Relaxed crystal structures

Rh4GeAs3 (Pm), relaxed in r2SCAN:
{"group": "Pm", "cell": {"a": 5.591, "b": 3.621, "c": 6.101, "beta": 90.08}, "sites": [["Rh", "1a", 0, 0, 0], ["Rh", "1a", 0.499, 0, 0.8931], ["Rh", "1b", 0.0002, 0.5, 0.3912], ["Rh", "1b", 0.4979, 0.5, 0.4991], ["Ge", "1a", 0.8043, 0, 0.6075], ["As", "1a", 0.3064, 0, 0.2815], ["As", "1b", 0.1875, 0.5, 0.7772], ["As", "1b", 0.6952, 0.5, 0.1085]]}

Ru3Ge4As3 (Im-3m), relaxed in r2SCAN:
{"group": "Im-3m", "cell": {"a": 8.67}, "sites": [["Ru", "12e", 0.346, 0, 0], ["As", "12d", 0.25, 0, 0.5], ["Ge", "16f", 0.1647, 0.1647, 0.1647]]}

Ru3Ge4As3 (R-3m), relaxed in r2SCAN:
{"group": "R-3m", "cell": {"a": 12.251, "c": 7.505}, "sites": [["Ru", "18h", 0.1136, 0.8864, 0.2206], ["Ge", "18g", 0.2474, 0, 0.5], ["Ge", "6c", 0, 0, 0.3351], ["As", "18h", 0.8899, 0.1101, 0.1143]]}

Ti6Pt7Ge3As4 (R3), relaxed in r2SCAN:
{"group": "R3", "cell": {"a": 11.11, "c": 10.278}, "sites": [["Ti", "9b", 0.1388, 0.4274, 0], ["Ti", "9b", 0.8568, 0.5723, 0.0028], ["Pt", "3a", 0, 0, 0.2618], ["Pt", "9b", 0.1998, 0.2517, 0.9131], ["Pt", "9b", 0.1416, 0.4283, 0.2514], ["As", "3a", 0, 0, 0.5038], ["As", "9b", 0.1816, 0.2318, 0.1607], ["Ge", "9b", 0.8186, 0.7712, 0.8405]]}

Ca3Ir8Ge4As4 (P4/mmm), relaxed in PBEsol:
{"group": "P4/mmm", "cell": {"a": 5.769, "c": 10.643}, "sites": [["Ca", "1c", 0.5, 0.5, 0], ["Ca", "2e", 0, 0.5, 0.5], ["Ir", "8r", 0.2506, 0.2506, 0.2535], ["As", "4i", 0, 0.5, 0.1277], ["Ge", "2g", 0, 0, 0.3791], ["Ge", "2h", 0.5, 0.5, 0.3801]]}

Hf6Pt7Ge3As4 (R3), relaxed in PBEsol:
{"group": "R3", "cell": {"a": 11.397, "c": 10.54}, "sites": [["Hf", "9b", 0.1386, 0.4273, 0], ["Hf", "9b", 0.8566, 0.5723, 0.0032], ["Pt", "3a", 0, 0, 0.2583], ["Pt", "9b", 0.1959, 0.2467, 0.9157], ["Pt", "9b", 0.1431, 0.4293, 0.2512], ["As", "3a", 0, 0, 0.5007], ["As", "9b", 0.1842, 0.2318, 0.1622], ["Ge", "9b", 0.8194, 0.7722, 0.8419]]}

Ta6Ir7Ge2As5 (P1), relaxed in r2SCAN:
{"group": "P1", "cell": {"a": 7.321, "b": 7.31, "c": 7.313, "alpha": 99.65, "beta": 99.69, "gamma": 99.51}, "sites": [["Ta", "1a", 0.139, 0.287, 0.571], ["Ta", "1a", 0.5678, 0.1441, 0.2871], ["Ta", "1a", 0.2854, 0.5735, 0.1466], ["Ta", "1a", 0.8501, 0.7105, 0.4251], ["Ta", "1a", 0.4217, 0.8569, 0.7133], ["Ta", "1a", 0.7041, 0.4314, 0.8573], ["Ir", "1a", 0.2586, 0.2633, 0.2638], ["Ir", "1a", 0.107, 0.9616, 0.6553], ["Ir", "1a", 0.649, 0.1159, 0.9615], ["Ir", "1a", 0.9567, 0.6555, 0.1141], ["Ir", "1a", 0.3847, 0.537, 0.8226], ["Ir", "1a", 0.8175, 0.3921, 0.5368], ["Ir", "1a", 0.532, 0.8236, 0.3943], ["Ge", "1a", 0.4977, 0.5037, 0.5042], ["As", "1a", 0.3309, 0.2073, 0.9296], ["As", "1a", 0.9249, 0.3365, 0.2054], ["As", "1a", 0.2013, 0.9294, 0.3376], ["Ge", "1a", 0.6534, 0.7968, 0.0684], ["As", "1a", 0.062, 0.6564, 0.7944], ["As", "1a", 0.7878, 0.0691, 0.6586]]}

Ti6IrPt6Ge2As5 (P1), relaxed in r2SCAN:
{"group": "P1", "cell": {"a": 7.263, "b": 7.262, "c": 7.26, "alpha": 99.72, "beta": 99.57, "gamma": 99.55}, "sites": [["Ti", "1a", 0.139, 0.289, 0.573], ["Ti", "1a", 0.5716, 0.1479, 0.2905], ["Ti", "1a", 0.2868, 0.5755, 0.1484], ["Ti", "1a", 0.8527, 0.7123, 0.4292], ["Ti", "1a", 0.4255, 0.8592, 0.7187], ["Ti", "1a", 0.7105, 0.4342, 0.858], ["Pt", "1a", 0.2576, 0.2646, 0.2637], ["Pt", "1a", 0.1086, 0.9638, 0.6637], ["Pt", "1a", 0.6576, 0.1157, 0.9647], ["Pt", "1a", 0.9597, 0.6637, 0.1143], ["Pt", "1a", 0.3895, 0.541, 0.8246], ["Ir", "1a", 0.8201, 0.395, 0.538], ["Pt", "1a", 0.534, 0.8243, 0.3965], ["Ge", "1a", 0.5042, 0.5044, 0.5068], ["As", "1a", 0.3381, 0.2138, 0.931], ["As", "1a", 0.9247, 0.3447, 0.2147], ["As", "1a", 0.207, 0.9319, 0.3438], ["Ge", "1a", 0.6528, 0.7968, 0.0725], ["As", "1a", 0.063, 0.6518, 0.7911], ["As", "1a", 0.7883, 0.0768, 0.6545]]}

Rh6GeAs3 (P-6m2), relaxed in PBEsol:
{"group": "P-6m2", "cell": {"a": 7.186, "c": 3.599}, "sites": [["Rh", "3j", 0.5368, 0.4632, 0], ["Rh", "3k", 0.1972, 0.8028, 0.5], ["Ge", "1c", "1/3", "2/3", 0], ["As", "3k", 0.8158, 0.1842, 0.5]]}

Rh6GeAs3 (P-6m2), relaxed in r2SCAN:
{"group": "P-6m2", "cell": {"a": 7.229, "c": 3.607}, "sites": [["Rh", "3j", 0.5372, 0.4628, 0], ["Rh", "3k", 0.197, 0.803, 0.5], ["Ge", "1c", "1/3", "2/3", 0], ["As", "3k", 0.8169, 0.1831, 0.5]]}

Rh3Ir3GeAs3 (P-6m2), relaxed in r2SCAN:
{"group": "P-6m2", "cell": {"a": 7.225, "c": 3.662}, "sites": [["Rh", "3j", 0.5373, 0.4627, 0], ["Ir", "3k", 0.1991, 0.8009, 0.5], ["Ge", "1c", "1/3", "2/3", 0], ["As", "3k", 0.8197, 0.1803, 0.5]]}

Rh6GeSiAs2 (Amm2), relaxed in PBEsol:
{"group": "Amm2", "cell": {"a": 3.572, "b": 7.207, "c": 12.283}, "sites": [["Rh", "2a", 0, 0, 0.535], ["Rh", "4d", 0, 0.8008, 0.7329], ["Rh", "2b", 0.5, 0, 0.2003], ["Rh", "4e", 0.5, 0.3037, 0.9], ["Si", "2a", 0, 0, 0.3331], ["Ge", "2b", 0.5, 0, 0.8181], ["As", "4e", 0.5, 0.2785, 0.0937]]}

Ni3Rh3GeAs3 (P-6m2), relaxed in r2SCAN:
{"group": "P-6m2", "cell": {"a": 7.014, "c": 3.549}, "sites": [["Rh", "3j", 0.5341, 0.4659, 0], ["Ni", "3k", 0.202, 0.798, 0.5], ["Ge", "1c", "1/3", "2/3", 0], ["As", "3k", 0.8265, 0.1735, 0.5]]}

Ni3Rh3Ge2As2 (Amm2), relaxed in r2SCAN:
{"group": "Amm2", "cell": {"a": 3.566, "b": 7.081, "c": 12.005}, "sites": [["Rh", "2a", 0, 0, 0.534], ["Rh", "4d", 0, 0.801, 0.7335], ["Ni", "2b", 0.5, 0, 0.2008], ["Ni", "4e", 0.5, 0.3066, 0.8975], ["Ge", "2a", 0, 0, 0.3318], ["Ge", "2b", 0.5, 0, 0.8247], ["As", "4e", 0.5, 0.2632, 0.087]]}

CaNi12Ge3As4 (P-6), relaxed in PBEsol:
{"group": "P-6", "cell": {"a": 9.332, "c": 3.604}, "sites": [["Ca", "1c", "1/3", "2/3", 0], ["Ni", "3j", 0.4309, 0.0528, 0], ["Ni", "3j", 0.1647, 0.2748, 0], ["Ni", "3k", 0.3844, 0.4271, 0.5], ["Ni", "3k", 0.2191, 0.0966, 0.5], ["As", "3j", 0.4274, 0.2926, 0], ["Ge", "3k", 0.1167, 0.4052, 0.5], ["As", "1a", 0, 0, 0]]}

CaNi9Rh3Ge2As5 (Pm), relaxed in r2SCAN:
{"group": "Pm", "cell": {"a": 9.407, "b": 3.687, "c": 9.424, "beta": 120.03}, "sites": [["Ca", "1a", 0.3335, 0, 0.6687], ["Ni", "1a", 0.4298, 0, 0.055], ["Ni", "1a", 0.9462, 0, 0.3764], ["Ni", "1a", 0.6252, 0, 0.5716], ["Ni", "1a", 0.1726, 0, 0.2872], ["Ni", "1a", 0.713, 0, 0.8859], ["Ni", "1a", 0.1134, 0, 0.8296], ["Ni", "1b", 0.3898, 0.5, 0.4359], ["Ni", "1b", 0.5645, 0.5, 0.9545], ["Ni", "1b", 0.0462, 0.5, 0.6133], ["Rh", "1b", 0.221, 0.5, 0.0995], ["Rh", "1b", 0.8998, 0.5, 0.1217], ["Rh", "1b", 0.8775, 0.5, 0.7811], ["As", "1a", 0.4288, 0, 0.2979], ["As", "1a", 0.704, 0, 0.133], ["As", "1a", 0.8684, 0, 0.5717], ["Ge", "1b", 0.1181, 0.5, 0.4056], ["As", "1b", 0.592, 0.5, 0.7129], ["As", "1b", 0.2867, 0.5, 0.881], ["Ge", "1a", 0, 0, 0.0018]]}

CaNi9Rh3Ge2As5 (Pm), relaxed in r2SCAN:
{"group": "Pm", "cell": {"a": 9.401, "b": 3.634, "c": 9.426, "beta": 120.08}, "sites": [["Ca", "1a", 0.3348, 0, 0.6664], ["Ni", "1b", 0.5139, 0.5, 0.1845], ["Ni", "1b", 0.814, 0.5, 0.3295], ["Ni", "1b", 0.6691, 0.5, 0.483], ["Ni", "1a", 0.1685, 0, 0.2857], ["Ni", "1a", 0.7074, 0, 0.873], ["Ni", "1a", 0.1246, 0, 0.831], ["Ni", "1b", 0.376, 0.5, 0.4271], ["Ni", "1b", 0.5728, 0.5, 0.9502], ["Ni", "1b", 0.0507, 0.5, 0.6211], ["Rh", "1b", 0.2048, 0.5, 0.0888], ["Rh", "1b", 0.9075, 0.5, 0.1112], ["Rh", "1b", 0.8879, 0.5, 0.7919], ["As", "1a", 0.4436, 0, 0.3081], ["As", "1a", 0.6961, 0, 0.135], ["As", "1a", 0.865, 0, 0.5523], ["Ge", "1b", 0.1033, 0.5, 0.401], ["As", "1b", 0.5959, 0.5, 0.6991], ["As", "1b", 0.2995, 0.5, 0.8927], ["Ge", "1a", -0.0009, 0, -0.0029]]}
